Relaxed surfaces of Ga2Be4Ge3SiN10 (C2)

Miller indices refer to the conventional cell with roughly a = 4.2 Å, b = 63.5 Å, c = 4.2 Å, beta = 89.9°. A slab's termination, or an adsorbate's site, needn't be the most stable one. Unless it was free, the lattice is the bulk crystal's, which may come from another functional.

A (130) slab (36 Be, 18 Ga, 27 Ge, 90 N and 9 Si atoms), relaxed in r2SCAN with the first 66 atoms held:
180
Lattice="4.2164 0 0 0.0097 32.4572 0 0 0 25.9917" pbc="T T F"
N 0.996 9.038 10.726
N 1.006 19.861 10.715
Ga 2.128 25.237 10.729
N 1.002 30.673 10.728
Ga 0.013 1.653 11.117
Ga 0.016 12.475 11.116
N 3.167 6.997 11.195
N 3.171 17.82 11.196
Be 0.019 23.1 11.155
N 3.168 28.628 11.188
N 1.085 4.937 11.585
Ge 2.124 10.279 11.554
N 1.088 15.759 11.584
Ge 2.128 21.101 11.553
N 1.047 26.595 11.645
Ge 2.131 31.914 11.554
N 3.196 3.034 11.936
N 3.199 13.856 11.936
Be 0.016 8.227 11.962
Be 0.019 19.056 11.961
N 3.31 24.492 11.98
Be 0.023 29.858 11.964
N 0.984 22.327 12.34
N 1.038 0.679 12.424
Be 2.124 6.177 12.371
N 1.041 11.501 12.423
Be 2.128 16.999 12.37
Be 2.131 27.814 12.371
Si 0.016 4.193 12.766
N 3.252 9.45 12.794
Si 0.019 15.015 12.766
N 3.249 20.277 12.803
Si 0.023 25.676 12.797
N 3.26 31.084 12.793
N 1.082 7.386 13.143
N 1.084 18.207 13.14
Ga 2.124 2.071 13.189
Ga 2.128 12.892 13.189
Ga 2.131 23.523 13.226
N 1.094 29.019 13.152
N 3.215 26.967 13.509
N 3.164 5.333 13.572
Be 0.019 10.698 13.626
N 3.167 16.155 13.572
Be 0.023 21.528 13.624
Be 0.026 32.334 13.626
N 1.053 3.44 13.977
Ge 2.128 8.647 14.034
N 1.056 14.262 13.976
Ge 2.131 19.465 14.035
N 0.952 24.895 14.006
Ge 2.134 30.286 14.034
N 3.211 1.078 14.429
Ge 0.019 6.593 14.444
N 3.215 11.9 14.429
Ge 0.023 17.414 14.443
Ge 0.026 28.222 14.445
N 3.278 22.758 14.503
Be 2.128 4.61 14.839
Be 2.131 15.432 14.838
N 1.003 9.864 14.872
N 1.013 20.687 14.861
Ga 2.134 26.063 14.875
N 1.008 31.499 14.875
Ga 0.019 2.479 15.263
Ga 0.023 13.301 15.263
Ga 3.832 0.397 7.068
Ga 3.825 11.21 7.075
Ge 2.111 30.952 7.136
Ge 2.092 9.308 7.157
Ge 2.376 20.391 7.208
N 3.805 5.658 7.439
N 3.744 16.458 7.442
N 3.85 27.289 7.4
Be 0.014 22.417 7.476
N 0.49 4.765 7.605
N 0.467 15.559 7.606
N 0.572 26.378 7.566
N 3.262 2.095 7.748
N 3.254 12.907 7.746
N 3.352 23.671 7.721
Be 0.074 7.281 7.996
Be 0.085 28.878 7.981
Be 4.17 17.984 8.063
N 1.031 21.401 8.139
N 1.029 10.597 8.22
Be 2.186 26.988 8.186
N 1.047 32.236 8.217
Be 2.136 5.343 8.27
Be 2.107 16.13 8.263
Si 4.147 24.924 8.54
Si 4.057 3.311 8.611
N 3.306 8.54 8.585
Si 4.054 14.127 8.602
N 3.257 19.338 8.562
N 3.335 30.173 8.578
Ga 2.038 1.222 8.954
Ga 2.035 12.038 8.958
Ga 2.157 22.791 8.996
N 1.159 6.589 9.071
N 1.135 17.403 9.065
N 1.203 28.22 9.067
Be 0.034 9.831 9.437
N 3.152 26.114 9.429
Be 0.046 31.47 9.424
N 3.051 4.468 9.509
N 3.034 15.27 9.517
Be 0.053 20.68 9.485
N 0.955 24.118 9.747
N 1.021 2.657 9.769
N 1.015 13.474 9.768
Ge 2.174 7.87 9.897
Ge 2.146 18.663 9.909
Ge 2.191 29.527 9.877
N 3.178 0.255 10.259
Ge 4.217 5.742 10.328
N 3.179 11.081 10.26
Ge 4.2 16.53 10.328
N 3.26 21.91 10.308
Ge 0.032 27.414 10.304
Be 2.079 3.763 10.709
Be 2.074 14.567 10.71
N 3.183 7.831 15.324
N 3.172 18.647 15.322
Be 4.214 23.966 15.285
N 3.18 29.44 15.322
Ge 2.152 0.261 15.712
N 1.068 5.761 15.73
Ge 2.155 11.072 15.704
N 1.062 16.562 15.716
Ge 2.185 21.883 15.694
N 1.031 27.393 15.784
Be 0.092 9.038 16.092
Be 0.042 19.821 16.108
Be 0.103 30.673 16.103
N 3.171 3.799 16.167
N 3.161 14.61 16.161
N 3.324 25.27 16.186
Be 2.129 7.042 16.488
Be 2.096 17.843 16.477
Be 2.149 28.666 16.549
N 1.026 1.525 16.563
N 1.025 12.337 16.565
N 1.048 23.111 16.561
Si 4.211 4.995 16.941
N 3.382 10.232 16.872
Si 4.202 15.803 16.925
N 3.286 21.062 16.927
N 3.391 31.862 16.877
Si 4.204 26.59 17.021
N 1.072 19.015 17.247
N 1.124 8.28 17.279
Ga 1.922 24.585 17.295
N 1.139 29.904 17.29
Ga 2.02 2.915 17.506
Ga 2.012 13.718 17.502
Be 0.16 22.104 17.512
N 3.141 17.005 17.647
Be 0.057 0.648 17.685
N 3.167 6.212 17.677
Be 0.073 11.446 17.684
N 3.185 27.828 17.659
N 0.991 4.334 18.184
Ge 2.466 9.254 18.212
N 0.967 15.134 18.18
N 0.958 25.844 18.216
Ge 2.437 30.943 18.229
Ge 2.19 20.182 18.286
Be 1.98 16.276 18.415
N 2.708 1.226 18.526
Be 1.977 5.51 18.461
N 2.7 12.024 18.536
N 1.773 0.412 18.676
Ge 0.096 7.457 18.731
N 1.784 11.206 18.678
Ge 4.138 18.355 18.663
Ge 0.049 29.113 18.705
N 4.151 22.662 19.153
Ga 1.94 27.216 19.256
N 4.043 23.015 20.196

A (061) slab (36 Be, 18 Ga, 27 Ge, 90 N and 9 Si atoms), relaxed in r2SCAN with the first 67 atoms held:
180
Lattice="4.2278 0 0 2.0945 34.2529 0 0 0 25.6942" pbc="T T F"
N 1.153 7.468 10.731
N 3.259 18.889 10.731
N 5.358 30.314 10.728
Be 4.257 10.692 10.887
Be 2.136 22.112 10.888
Ga 4.244 33.705 10.958
N 3.159 2.82 11.064
N 1.119 14.237 11.128
N 3.227 25.657 11.13
Be 2.146 6.088 11.326
Be 4.254 17.514 11.33
Be 2.133 28.938 11.333
N 3.158 9.42 11.499
N 5.265 20.84 11.5
N 3.082 32.233 11.538
Ga 2.143 12.707 11.688
Ga 4.25 24.126 11.689
Ga 4.263 1.468 11.759
N 1.083 4.762 11.863
N 3.201 16.188 11.86
N 5.31 27.609 11.86
Ge 4.26 8.034 12.1
Ge 2.14 19.455 12.101
Ge 4.247 30.881 12.105
N 1.104 11.205 12.246
N 3.212 22.625 12.247
N 5.327 34.175 12.415
Ge 2.149 3.371 12.515
Ge 4.257 14.791 12.517
Ge 2.136 26.212 12.518
N 3.139 6.683 12.707
N 5.248 18.103 12.709
N 3.136 29.524 12.716
Si 2.146 9.916 12.848
Si 4.254 21.337 12.849
Si 2.133 32.901 12.907
N 3.167 13.435 13.146
N 5.274 24.855 13.146
N 1.14 1.974 13.193
Ge 4.263 5.313 13.287
Ge 2.143 16.729 13.287
Ge 4.25 28.147 13.287
N 5.412 31.476 13.445
N 1.134 8.629 13.488
N 3.242 20.049 13.489
Ga 4.26 11.932 13.649
Be 2.153 0.698 13.722
Ga 2.14 23.353 13.65
N 3.216 3.935 13.945
N 1.085 15.356 13.953
N 3.191 26.777 13.955
Be 2.149 7.258 14.06
Be 4.257 18.678 14.061
Be 2.136 30.097 14.062
N 3.167 33.49 14.14
N 3.188 10.44 14.17
N 5.296 21.86 14.171
Be 4.266 2.579 14.47
Be 2.146 14.007 14.473
Be 4.254 25.427 14.475
N 1.16 5.911 14.65
N 3.265 17.331 14.649
N 5.364 28.757 14.647
Be 4.263 9.135 14.806
Be 2.143 20.554 14.807
Ga 4.25 32.148 14.876
N 3.166 1.263 14.982
N 2.881 3.964 7.046
N 2.76 26.908 7.037
N 5.177 15.759 7.059
Ga 1.938 1.229 7.224
Be 2.254 23.44 7.487
N 2.953 10.803 7.556
N 5.396 22.383 7.652
N 3.201 33.84 7.663
Ga 1.938 14.43 7.818
Ga 4.085 25.937 7.779
Be 1.909 30.636 7.849
Ga 4.226 3.004 7.862
Be 2.216 7.44 7.864
Be 4.026 19.198 7.85
N 1.191 6.318 7.978
N 3.239 17.838 8.02
Ge 2.302 20.872 8.035
N 5.339 29.28 7.994
Ge 4.4 32.362 7.955
Ge 4.081 9.784 8.349
N 3.374 24.183 8.287
N 3.337 1.43 8.442
N 1.21 12.824 8.373
Ge 2.162 4.798 8.517
Ge 4.239 16.381 8.487
Ge 2.088 27.8 8.462
N 3.259 8.18 8.753
N 5.242 19.682 8.815
N 3.126 31.148 8.807
Si 2.162 11.531 8.881
Si 0.093 0.102 8.983
Si 4.354 22.826 8.971
N 3.153 15.009 9.176
N 5.214 26.441 9.215
N 1.093 3.53 9.31
Ge 4.331 6.768 9.382
Ge 2.103 18.267 9.387
Ge 4.203 29.707 9.358
N 1.142 10.157 9.584
N 3.271 21.615 9.593
N 5.424 33.05 9.566
Ga 4.244 13.506 9.681
Ga 2.13 24.976 9.715
Be 2.096 2.227 9.87
N 3.218 5.449 9.991
N 1.064 16.884 10.023
N 3.162 28.317 9.997
Be 2.122 31.684 10.149
N 1.084 0.839 10.24
Be 2.103 8.837 10.211
Be 4.252 20.273 10.173
N 3.22 11.963 10.259
N 5.347 23.445 10.274
Be 2.126 15.585 10.543
Be 4.222 27.019 10.549
Be 4.239 4.107 10.561
N 1.148 12.638 15.048
N 3.263 24.078 15.042
Be 2.148 4.5 15.216
Be 4.256 15.968 15.236
Be 2.135 27.389 15.247
N 3.135 7.891 15.409
N 5.264 19.319 15.42
N 3.078 30.716 15.442
Ga 2.151 11.132 15.627
Ga 4.263 22.548 15.626
Ga 2.136 34.122 15.641
N 3.21 14.608 15.791
N 5.326 26.059 15.791
N 1.113 3.237 15.866
Ge 4.214 6.503 15.938
Ge 2.127 17.945 16.019
Ge 4.248 29.374 16.05
N 1.076 9.651 16.188
N 3.168 21.082 16.155
Ge 2.227 1.862 16.431
Ge 4.332 13.295 16.427
Ge 2.214 24.723 16.421
N 5.326 32.673 16.369
N 3.159 5.095 16.542
N 1.031 16.538 16.595
N 3.14 27.99 16.612
Si 2.146 8.393 16.845
Si 4.223 19.796 16.831
Si 2.123 31.311 16.911
N 1.238 0.408 17.146
N 5.429 23.271 17.135
N 3.31 11.813 17.157
N 1.173 7.027 17.291
Ge 2.177 15.259 17.309
N 3.302 18.441 17.297
Ge 4.291 26.684 17.315
N 5.42 29.939 17.325
Ge 4.296 3.822 17.358
Be 4.064 33.13 17.4
Be 1.996 5.551 17.542
Ga 4.09 10.088 17.585
Ga 2.002 21.526 17.565
Be 4.083 17.066 17.701
Be 1.963 28.528 17.724
N 1.214 13.73 17.819
N 3.328 25.17 17.815
N 3.36 2.312 17.852
Be 0.171 1.18 17.978
Be 2.279 12.655 17.985
Be 4.38 24.069 17.977
N 3.186 31.992 18.008
N 2.967 8.851 18.233
N 4.923 20.5 18.205
N 3.335 15.902 18.508
N 5.431 27.369 18.506
N 0.95 4.846 18.56
Be 0.526 6.331 18.56

A (170) slab (36 Be, 18 Ga, 27 Ge, 90 N and 9 Si atoms), relaxed in r2SCAN with the first 81 atoms held:
180
Lattice="4.2164 0 0 0.0226 35.1029 0 0 0 27.4743" pbc="T T F"
N 1.034 11.661 11.237
N 3.16 16.454 11.254
Be 0.026 33.97 11.318
Be 2.115 3.753 11.378
N 1.006 21.163 11.436
Be 0.01 8.371 11.563
N 3.31 25.961 11.572
N 1.094 30.638 11.641
Ga 2.121 13.194 11.652
N 3.198 0.225 11.814
Ge 0.016 17.884 11.803
N 1.078 5.085 11.973
Ge 2.128 22.566 11.957
N 3.246 9.755 12.082
N 1.05 14.711 12.094
Si 0.023 27.305 12.085
Ge 2.134 32.076 12.199
Ga 0.006 1.783 12.294
Be 2.118 6.476 12.444
N 3.171 19.293 12.386
N 0.984 23.943 12.433
N 3.215 28.728 12.472
Be 0.013 11.165 12.595
Be 2.124 16.051 12.655
N 1.008 33.454 12.729
N 3.189 3.318 12.764
Be 0.019 20.675 12.837
N 1.075 7.832 12.909
Ga 2.131 25.314 13.011
N 3.208 12.522 13.092
Ge 0.026 30.168 13.086
N 1.088 17.382 13.249
Ge 2.137 34.856 13.238
Si 0.01 4.641 13.297
N 3.249 22.06 13.366
N 0.952 26.832 13.444
Ge 2.121 9.269 13.477
Ga 0.016 14.081 13.571
Be 2.128 18.773 13.721
N 3.174 31.576 13.658
N 1.031 1.145 13.795
N 3.157 5.939 13.811
Be 0.023 23.47 13.869
N 0.996 10.649 14.004
N 3.199 15.616 14.041
Ga 2.134 28.172 14.014
Be 0.029 32.954 14.122
Ga 2.118 2.678 14.209
N 1.084 20.129 14.183
Ge 0.013 7.369 14.36
N 3.278 24.872 14.432
Ge 2.124 12.05 14.515
Si 0.019 16.939 14.573
N 1.053 29.709 14.583
N 3.266 34.342 14.638
N 1.047 4.196 14.651
Ge 2.131 21.562 14.755
N 3.167 8.777 14.941
Be 0.026 26.196 14.932
Be 2.137 31.064 15
N 1.041 13.443 15.071
N 3.167 18.236 15.088
Be 0.01 0.649 15.152
Be 2.121 5.536 15.212
N 1.013 22.945 15.27
Be 0.016 10.153 15.397
N 3.316 27.744 15.405
Ga 2.128 14.976 15.486
N 1.1 32.42 15.474
N 3.205 2.007 15.648
Ge 0.023 19.666 15.637
N 1.085 6.867 15.807
Ge 2.134 24.348 15.791
N 3.252 11.537 15.916
N 1.056 16.493 15.928
Si 0.029 29.088 15.919
Ge 2.141 33.859 16.033
Ga 0.013 3.565 16.128
N 3.178 21.075 16.22
Be 2.124 8.258 16.278
N 0.99 25.725 16.267
N 3.285 30.837 7.015
N 3.149 23.941 7.679
Be 2.199 27.552 7.689
Be 4.027 32.062 7.725
N 1.191 28.686 7.874
N 3.191 33.466 7.914
Ge 2.126 30.269 8.239
N 1.125 3.418 8.263
N 3.354 8.049 8.344
Si 3.956 25.094 8.489
N 3.265 26.773 8.541
Ga 4.051 34.972 8.514
Be 1.954 4.615 8.871
Ga 2.749 22.604 8.854
N 0.988 31.612 8.891
N 3.293 1.497 8.964
Be 4.071 9.3 9.044
N 1.137 6.039 9.158
N 3.187 10.679 9.203
Ge 0.042 28.338 9.246
Ge 2.118 33.04 9.331
Si 0.029 2.854 9.438
N 1.108 15.741 9.535
N 3.067 20.791 9.481
Ge 2.143 7.492 9.579
N 0.903 24.947 9.65
Ga 4.056 12.176 9.81
N 3.165 29.724 9.797
N 1.059 34.457 9.908
N 3.172 4.175 9.976
N 1.015 8.867 10.176
N 3.277 13.791 10.239
Be 1.965 16.913 10.17
Ga 2.066 26.272 10.185
Ga 2.109 0.902 10.343
Be 4.228 31.136 10.28
N 1.157 18.315 10.41
Ge 0.007 5.617 10.534
Be 4.058 21.632 10.475
Ge 2.127 10.267 10.644
Si 0.013 15.148 10.708
N 3.304 23.093 10.655
N 1.069 2.42 10.837
Ge 2.125 19.82 10.767
N 1.053 27.867 10.753
N 3.245 32.537 10.79
N 3.165 7.015 11.122
Be 0.05 24.419 11.087
Be 2.135 29.272 11.135
Be 0.016 12.944 16.375
N 3.213 30.466 16.373
Be 2.108 17.828 16.466
N 1.013 0.181 16.562
N 3.194 5.098 16.632
N 1.068 9.603 16.717
Be 0.061 22.441 16.674
Ga 2.164 27.124 16.806
N 3.257 14.287 16.925
Ge 0.061 31.974 17.041
N 1.074 19.156 17.084
Ge 2.215 1.538 17.205
Si 4.195 6.433 17.157
N 3.294 23.849 17.186
Ge 2.168 10.937 17.302
N 0.963 28.584 17.282
Ga 0.053 15.823 17.441
N 3.255 33.454 17.413
Be 2.138 20.577 17.521
Be 4.086 34.767 17.526
N 1.138 2.967 17.64
N 3.132 7.751 17.63
Be 4.229 25.238 17.583
N 1.069 12.427 17.831
N 3.216 17.359 17.914
Ga 1.953 30.132 17.861
Ga 1.926 4.596 17.96
N 1.117 21.921 17.998
N 3.367 26.579 18.244
Ge 0.162 9.043 18.373
Ge 2.2 13.814 18.413
Si 4.204 18.71 18.432
N 0.972 6.066 18.516
N 0.925 31.456 18.525
Be 1.877 7.366 18.589
Ge 2.266 23.234 18.588
Be 0.241 27.793 18.63
N 3.28 10.564 18.73
Be 4.155 11.829 18.751
N 1.17 15.228 18.945
N 3.152 20.034 18.893
Ga 1.952 16.88 19.239
N 1.221 24.721 19.208
Ge 2.042 26.373 19.501
Ge 0.219 21.295 19.639
N 0.991 18.339 19.788
Be 1.89 19.655 19.855
N 1.186 27.796 19.917
N 3.365 22.829 20.022
Be 0.153 23.974 20.04

A (010) slab (24 Be, 12 Ga, 18 Ge, 60 N and 6 Si atoms), relaxed in r2SCAN with the first 80 atoms held:
120
Lattice="4.2278 0 0 -0.0129 8.4329 0 0 0 44.5611" pbc="T T F"
Ge 2.114 0 12.185
Be -0.003 2.108 12.179
Ge 2.107 4.216 12.185
Be -0.01 6.325 12.179
N 0.949 1.026 13.232
N 3.273 3.191 13.232
N 0.942 5.242 13.232
N 3.266 7.407 13.232
Si 0 0 14.359
Ga 2.111 2.108 14.386
Si -0.006 4.216 14.359
Ga 2.104 6.325 14.386
N 3.194 0.928 15.361
N 1.028 3.289 15.361
N 3.187 5.144 15.361
N 1.021 7.505 15.361
Be 2.114 0 16.565
Ga -0.003 2.108 16.555
Be 2.107 4.216 16.565
Ga -0.01 6.325 16.555
N 1.101 0.963 17.555
N 3.12 3.254 17.555
N 1.094 5.179 17.555
N 3.114 7.47 17.555
Be 0 0 18.589
Ge 2.111 2.108 18.603
Be -0.006 4.216 18.589
Ge 2.104 6.325 18.603
N 3.177 0.988 19.655
N 1.044 3.228 19.655
N 3.17 5.205 19.655
N 1.038 7.445 19.655
Be 2.114 0 20.688
Ge -0.003 2.108 20.693
Be 2.107 4.216 20.688
Ge -0.01 6.325 20.693
N 1.121 1.063 21.751
N 3.1 3.154 21.751
N 1.115 5.279 21.751
N 3.094 7.37 21.751
Ge 0 0 22.783
Be 2.111 2.108 22.786
Ge -0.006 4.216 22.783
Be 2.104 6.325 22.786
N 3.126 1.071 23.848
N 1.095 3.146 23.848
N 3.12 5.287 23.848
N 1.089 7.362 23.848
Si 2.114 0 24.808
Be -0.003 2.108 24.805
Si 2.107 4.216 24.808
Be -0.01 6.325 24.805
N 1.072 1.035 25.783
N 3.149 3.181 25.783
N 1.066 5.252 25.783
N 3.143 7.398 25.783
Ga 0 0 26.977
Ga 2.111 2.108 26.973
Ga -0.006 4.216 26.977
Ga 2.104 6.325 26.973
N 3.135 1.023 28.188
N 1.087 3.194 28.188
N 3.128 5.239 28.188
N 1.08 7.41 28.188
Be 2.114 0 29.21
Ge -0.003 2.108 29.217
Be 2.107 4.216 29.21
Ge -0.01 6.325 29.217
N 1.053 0.982 30.272
N 3.169 3.235 30.272
N 1.046 5.198 30.272
N 3.162 7.451 30.272
Be 0 0 31.308
Ge 2.111 2.108 31.301
Be -0.006 4.216 31.308
Ge 2.104 6.325 31.301
N 3.233 1.064 32.365
N 0.988 3.152 32.365
N 3.227 5.281 32.365
N 0.982 7.369 32.365
N 2.536 1.577 7.163
N 1.686 2.639 7.163
N 2.529 5.793 7.162
N 1.679 6.856 7.162
Be 2.114 0 8.037
Ge -0.003 2.108 7.971
Be 2.107 4.216 8.037
Ge -0.01 6.325 7.971
N 0.977 0.907 9.076
N 3.245 3.31 9.076
N 0.97 5.123 9.076
N 3.238 7.526 9.076
Ge 2.111 2.108 10.046
Ge 2.104 6.325 10.046
Be 0 0 10.141
Be -0.006 4.216 10.141
N 3.213 1.082 11.151
N 1.008 3.135 11.151
N 3.207 5.298 11.151
N 1.002 7.351 11.151
Ge 2.101 0.004 33.408
Be 4.22 2.101 33.403
Ge 2.112 4.22 33.394
Be 0 6.328 33.401
N 3.215 3.144 34.442
N 0.985 1.054 34.477
N 1.029 5.302 34.458
N 3.198 7.36 34.46
Be 2.098 2.128 35.403
Si 0.016 4.206 35.396
Be 2.184 6.342 35.44
Si 4.165 8.417 35.46
N 3.155 1.048 36.411
N 1.054 3.184 36.362
N 3.255 5.266 36.39
N 1.024 7.444 36.461
Ga 0.486 5.941 37.523
Ga 1.704 0.492 37.553
Ga 2.261 4.1 37.638
Ga 4.088 2.271 37.656

A (110) slab (36 Be, 18 Ga, 27 Ge, 90 N and 9 Si atoms), relaxed in r2SCAN with the first 64 atoms held:
180
Lattice="4.2164 0 0 0.0032 31.9018 0 0 0 26.4569" pbc="T T F"
Be 0.01 6.69 11.05
N 0.939 22.671 11.024
Be 2.118 4.604 11.188
N 3.265 20.486 11.239
Si 0.01 2.585 11.323
N 1 18.387 11.325
Ga 2.118 0.426 11.466
N 3.165 16.3 11.537
Be 0.013 30.095 11.614
N 1.082 14.206 11.653
N 3.192 12.274 11.755
Ge 2.121 28.011 11.753
N 1.034 9.875 11.932
Ge 0.013 25.912 11.892
N 3.246 7.794 12.033
Ga 2.121 23.715 12.038
N 1.075 5.702 12.111
Be 0.013 21.541 12.182
N 3.157 3.611 12.27
Ge 2.121 19.508 12.317
N 1.047 1.682 12.425
Be 0.013 17.427 12.455
Be 2.121 15.334 12.594
N 3.208 31.183 12.566
Si 0.013 13.316 12.728
N 0.995 29.105 12.744
Ga 2.121 11.156 12.872
N 3.161 27.018 12.934
Be 0.013 8.924 13.02
N 1.04 24.943 13.123
Ge 2.121 6.837 13.159
N 3.303 22.814 13.181
Ge 0.013 4.746 13.298
N 0.977 20.621 13.257
Be 2.121 2.729 13.431
N 3.243 18.528 13.449
N 1.077 16.432 13.515
Ga 0.013 0.561 13.575
N 3.16 14.341 13.676
Ge 2.124 30.229 13.724
N 1.05 12.412 13.831
Be 0.016 28.137 13.863
N 3.208 10.011 13.973
Be 2.124 26.057 14.001
N 0.996 7.934 14.148
Si 0.016 23.882 14.145
N 3.167 5.85 14.348
Ga 2.124 21.691 14.291
Be 0.016 19.661 14.426
N 1.085 3.757 14.466
N 3.196 1.824 14.567
Ge 2.124 17.563 14.565
Ge 0.016 15.477 14.704
N 1.041 31.327 14.745
Be 2.124 13.459 14.837
N 3.253 29.245 14.844
N 1.087 27.151 14.932
Ga 0.016 11.291 14.981
N 3.208 25.069 15.019
Ge 2.124 9.057 15.13
N 0.945 22.951 15.242
Be 0.016 6.97 15.268
Be 2.124 4.884 15.407
N 3.271 20.767 15.457
N 3.165 20.602 7.029
Ga 2.546 0.575 7.108
Si 0.148 2.369 7.11
Be 1.885 4.068 7.338
N 1.698 17.448 7.298
N 2.601 16.662 7.387
Ge 2.093 27.633 7.382
N 2.698 12.547 7.575
N 1.552 13.556 7.65
Ge 0.103 25.699 7.613
Ga 2.532 23.708 7.678
Be 3.984 29.587 7.809
N 1.095 5.334 7.899
N 2.572 8.216 7.937
N 1.569 9.034 7.897
Ge 2.274 19.412 7.971
N 3.133 3.303 8.077
N 1.12 1.327 8.216
Be 4.103 21.177 8.168
N 3.137 30.891 8.235
Be 0.021 17.15 8.326
Ga 2.147 10.918 8.466
Si 0.012 13.056 8.457
Be 2.061 14.917 8.453
N 0.937 28.791 8.517
N 3.148 26.734 8.746
Be 4.214 8.683 8.812
Ge 1.99 6.594 8.884
N 3.387 22.561 8.949
N 1.128 24.629 8.879
N 0.99 20.287 9.045
Ge 4.186 4.498 9.089
N 3.323 18.29 9.229
Ga 0.031 0.243 9.329
Be 2.121 2.409 9.272
N 1.056 16.134 9.311
N 0.947 11.998 9.543
N 3.248 14.157 9.458
Ge 2.053 29.92 9.486
Be 4.186 27.793 9.648
N 3.204 9.796 9.732
Be 2.153 25.774 9.758
Si 0.092 23.643 9.909
N 0.882 7.636 9.957
Ga 2.132 21.457 10.043
N 3.131 5.634 10.086
N 1.06 3.479 10.246
Be 0.039 19.386 10.225
N 3.207 1.527 10.331
Ge 2.149 17.324 10.333
Ge 0.031 15.219 10.535
N 1.022 31.044 10.514
Be 2.138 13.167 10.605
N 3.224 28.984 10.603
N 1.08 26.866 10.716
Ga 4.212 10.995 10.776
N 3.235 24.774 10.802
Ge 2.106 8.781 10.885
Si 0.029 2.825 15.538
N 1.041 18.689 15.558
Ga 2.184 0.621 15.727
N 3.178 16.58 15.732
N 1.057 14.456 15.87
Be 4.201 30.379 15.863
N 3.168 12.543 15.958
Ge 2.1 28.335 16.002
Ge 4.189 26.254 16.077
N 1.051 10.175 16.164
N 3.231 8.085 16.26
Ga 2.124 24.068 16.323
N 3.101 3.904 16.429
N 1.062 5.94 16.38
Be 0.023 21.866 16.37
Ge 2.242 19.742 16.55
N 1.092 1.892 16.613
Be 0.079 17.637 16.67
Be 2.11 15.661 16.789
Si 4.156 13.599 16.935
N 0.929 29.448 16.887
N 3.206 31.438 16.927
Ga 2.161 11.447 17.122
N 3.156 27.33 17.146
Be 0.009 9.234 17.224
N 0.914 25.29 17.27
Ge 2.083 7.117 17.386
N 3.465 22.958 17.427
Be 2.172 2.897 17.542
Ge 4.118 4.989 17.547
N 1.096 20.839 17.609
N 1.108 16.707 17.673
N 3.342 18.742 17.657
N 3.101 14.626 17.84
Ga 0.214 0.653 17.95
Be 0.179 28.276 17.886
N 0.974 12.7 18.108
N 3.239 10.331 18.225
Ge 1.913 30.498 18.184
Be 0.336 19.567 18.26
Be 2.071 26.409 18.344
N 0.998 8.276 18.376
Ga 2.005 22.259 18.423
Si 4.204 24.295 18.395
N 3.744 2.534 18.506
N 0.492 3.367 18.516
N 3.193 6.213 18.562
Be 1.805 14.056 18.593
Ge 2.204 17.742 18.918
N 1.177 27.674 18.926
Ge 0.018 15.788 19.006
N 2.688 24.895 19.048
Be 4.054 7.433 19.065
Ga 0.433 11.162 19.21
N 1.556 23.887 19.251
Ge 2.21 9.328 19.572
N 3.93 29.746 21.417
N 3.757 28.905 22.093
